Relaxed surfaces of MgSeO4 (Cmcm)

Miller indices refer to the conventional cell with roughly a = 5.4 Å, b = 8.2 Å, c = 6.5 Å. A slab's termination, or an adsorbate's site, needn't be the most stable one. Unless it was free, the lattice is the bulk crystal's, which may come from another functional.

A (111) slab (12 Mg, 48 O and 12 Se atoms), relaxed in r2SCAN:
72
Lattice="8.155 0 0 -2.3042 9.5644 0 0 0 25.477" pbc="T T F"
O 3.55 8.512 7.057
O 5.088 3.481 7.18
O 7.618 1.61 8.038
Mg 5.168 9.231 8.038
O 2.604 4.049 8.128
O 5.714 7.168 8.117
O 1.166 8.945 8.217
Se 2.668 8.367 8.426
Se 4.158 3.6 8.465
O -0.258 4.106 8.969
O 2.708 6.825 9.02
Mg 1.372 5.254 9.115
O 4.083 2.058 9.209
Se -0.147 2.532 9.334
O -1.351 9.058 9.328
Mg 2.558 0.747 9.37
O 0.025 6.739 9.389
Se -1.452 7.375 9.398
O 3.577 9.296 9.49
O 4.756 4.603 9.63
O 1.366 2.216 9.848
O 7.026 2.194 10.65
Mg 5.192 1.283 10.761
Mg 4.024 5.978 10.81
O 5.909 7.003 10.806
O 2.16 5.006 11.019
O 3.387 0.178 11.149
O 3.22 7.568 11.783
O 4.369 2.767 11.906
O 0.912 0.484 12.05
O -0.285 5.279 11.994
Se 1.235 4.865 12.396
Se 2.411 0.066 12.499
O 6.157 0.497 12.519
O 4.993 5.262 12.615
Mg -0.363 1.899 12.674
Mg -1.535 6.633 12.803
O 1.264 3.27 12.862
O 0.1 8.035 12.958
Se 3.845 8.466 12.978
Se 5.022 3.666 13.081
O 5.345 8.048 13.427
O 6.541 3.253 13.483
O 1.887 5.765 13.571
O 3.036 0.964 13.694
O 2.87 8.353 14.328
O 4.096 3.526 14.458
O 0.348 1.529 14.671
Mg 2.232 2.553 14.667
Mg 1.065 7.249 14.716
O -0.77 6.338 14.827
O 4.891 6.315 15.629
O 1.5 3.929 15.847
O 0.375 8.8 15.987
Se 7.708 1.156 16.079
O 6.232 1.792 16.088
Se 6.404 6 16.143
Mg 3.699 7.785 16.107
O 5.304 9.038 16.149
O 2.174 6.474 16.268
Mg 4.884 3.278 16.362
O 3.549 1.707 16.457
O 6.515 4.426 16.508
Se 2.099 4.932 17.012
Se 3.589 0.165 17.051
O 3.652 4.482 17.349
O 2.786 9.151 17.26
O 0.543 1.363 17.36
O -1.361 6.921 17.439
Mg -1.215 8.865 17.439
O 1.169 5.05 18.297
O 2.707 0.02 18.42

A (011) slab (8 Mg, 32 O and 8 Se atoms), relaxed in r2SCAN:
48
Lattice="5.4408 0 0 0 10.4638 0 0 0 24.222" pbc="T T F"
O 0 4.818 6.859
O 1.339 1.99 7.206
O 4.102 1.99 7.206
O 0 10.129 7.307
Se 0 1.255 7.772
Mg 2.72 2.943 8.278
Se 0 5.103 8.426
Mg 0 8.611 8.524
O 0 6.708 8.798
O 1.364 4.443 9.17
O 4.077 4.443 9.17
O 0 1.369 9.412
O 2.72 7.037 9.717
O 1.386 9.335 9.794
O 4.055 9.335 9.794
O 2.72 1.709 9.867
Se 2.72 8.527 10.36
Mg 2.72 5.214 10.613
Mg 0 0.161 10.927
Se 2.72 1.988 11.461
O 2.72 3.57 11.815
O 2.72 8.602 11.975
O 1.385 1.242 12.128
O 4.055 1.242 12.128
O 1.335 6.012 12.094
O 4.106 6.012 12.094
O 0 9.115 12.247
O 0 3.684 12.407
Se 0 5.265 12.761
Mg 2.72 7.093 13.295
Mg 0 2.039 13.609
Se 0 9.19 13.862
O 0 5.544 14.355
O 1.334 8.382 14.428
O 4.106 8.382 14.428
O 0 0.216 14.505
O 2.72 5.885 14.81
O 1.356 2.81 15.052
O 4.084 2.81 15.052
O 2.72 0.546 15.424
Mg 2.72 9.106 15.698
Se 2.72 2.15 15.796
Mg 0 4.311 15.944
Se 2.72 5.998 16.45
O 2.72 7.589 16.915
O 1.381 5.263 17.016
O 4.059 5.263 17.016
O 2.72 2.435 17.363

A (112) slab (8 Mg, 32 O and 8 Se atoms), relaxed in r2SCAN:
48
Lattice="4.919 0 0 -1.0989 11.158 0 0 0 25.8115" pbc="T T F"
O 3.911 9.839 7.008
O 3.455 2.984 8.382
Se 3.399 10.515 8.365
O 1.835 11.015 8.364
O -0.502 5.516 8.459
O 0.395 0.658 8.953
Mg 2.125 1.57 8.99
Mg 3.816 7.273 9.181
Se 4.272 4.085 9.272
O 3.485 9.257 9.529
O 0.874 3.504 9.623
O 1.979 6.749 9.728
O 3.507 4.428 10.678
O 2.502 1.702 11.026
O -0.194 7.473 10.999
Se 1.391 7.03 11.228
O 0.577 10.344 11.192
Mg 1.859 3.661 11.502
Mg 3.803 9.331 11.567
Se 2.426 0.362 12.016
O 2.157 8.213 12.02
O 1.38 5.649 12.141
O 2.891 11.058 12.338
O 0.211 2.911 12.408
O 1.699 0.773 13.404
O 2.839 3.783 13.474
O -0.569 9.192 13.67
Se 4.404 3.321 13.795
O 3.573 6.629 13.791
Mg 1.927 5.51 14.244
Mg 0.051 0.022 14.309
O 0.234 4.497 14.62
Se -0.58 7.811 14.583
O 4.327 1.981 14.786
O 1.005 7.369 14.812
O 2.223 10.413 15.134
O 3.752 8.092 16.083
O 1.036 0.179 16.188
O 2.245 5.584 16.283
Se 1.458 10.756 16.54
Mg 1.914 7.569 16.63
Mg 4.704 2.113 16.822
O 1.515 3.025 16.858
O 3.374 0.699 17.429
O 3.895 3.826 17.448
Se 2.331 4.326 17.447
O 1.313 9.326 17.352
O 1.819 5.002 18.804

A (010) slab (6 Mg, 24 O and 6 Se atoms), relaxed in r2SCAN:
36
Lattice="5.4408 0 0 0 6.5044 0 0 0 26.6149" pbc="T T F"
O 3.896 5.173 7.197
O 1.25 4.736 7.474
Se 2.635 5.112 8.222
Mg 5.139 4.383 8.583
O 0.182 2.481 8.91
O 2.535 6.447 9.164
O 3.143 3.879 9.265
O 5.325 6.315 9.507
Se 0.031 1.325 10.044
O 1.358 1.497 11.042
O 4.104 1.583 10.967
Mg 2.766 3.164 11.179
Mg 2.771 6.408 11.187
O 1.379 4.729 11.447
O 4.159 4.75 11.534
Se 0.071 4.75 12.501
O 2.824 0.138 13.194
O 2.826 2.865 13.207
O 0.103 3.39 13.38
O 0.105 6.117 13.368
Se 2.792 1.497 14.073
O 1.438 1.498 15.04
O 4.099 1.477 15.128
Mg 0.05 3.156 15.388
Mg 0.046 6.416 15.396
O 4.079 4.749 15.533
O 1.384 4.835 15.608
Se 2.751 4.577 16.531
O 2.605 3.062 17.067
O 0.423 0.627 17.31
O 5.255 3.195 17.411
O 2.903 5.733 17.664
Mg 2.418 1.131 17.992
Se 5.356 1.86 18.352
O 3.971 1.483 19.101
O 1.176 1.921 19.378

A (101) slab (10 Mg, 40 O and 10 Se atoms), relaxed in r2SCAN:
60
Lattice="8.1966 0 0 0 8.48 0 0 0 24.7532" pbc="T T F"
O 6.515 4.162 6.935
O 6.007 0.479 7.032
O 0.047 6.256 7.259
O 3.985 2.235 7.449
Mg 7.351 7.889 7.842
Se 7.15 5.213 7.941
Se 5.143 1.387 8.121
O 6.104 6.406 8.572
O 6.262 2.224 8.991
O 0.249 0.355 9.221
O 4.505 0.272 9.253
O 7.906 4.505 9.254
O 2.197 7.002 9.301
Mg 8.174 2.462 9.41
O 1.959 2.825 9.369
O 3.927 4.698 9.391
Mg 4.245 6.676 9.352
Se 1.288 7.964 10.237
Se 2.895 3.802 10.281
O 2.103 0.58 11.098
O 1.99 4.799 11.21
O 0.282 7.1 11.241
Mg 4.108 0.794 11.284
O 3.819 2.863 11.321
Mg 0.025 4.989 11.296
O 7.981 2.869 11.386
O 6.236 5.263 11.427
O 4.376 7.135 11.378
O 6.115 0.943 11.501
Se 6.976 1.996 12.377
Se 5.351 6.236 12.377
O 6.115 3.049 13.252
O 6.236 7.209 13.326
O 3.819 1.13 13.433
O 7.981 1.124 13.367
O 4.376 5.338 13.376
Mg 4.108 3.199 13.469
O 0.282 5.373 13.512
Mg 0.025 7.483 13.457
O 1.99 7.673 13.543
O 2.103 3.412 13.655
Se 2.895 0.191 14.472
Se 1.288 4.508 14.516
Mg 8.174 1.531 15.343
O 1.959 1.168 15.384
Mg 4.245 5.797 15.401
O 3.927 7.775 15.362
O 0.249 3.637 15.533
O 4.505 3.721 15.5
O 2.197 5.471 15.452
O 7.906 7.968 15.499
O 6.262 1.769 15.763
O 6.104 6.067 16.181
Se 5.143 2.606 16.632
Se 7.15 7.26 16.813
Mg 7.351 4.584 16.911
O 3.985 1.757 17.304
O 0.047 6.217 17.494
O 6.007 3.514 17.721
O 6.515 8.311 17.818
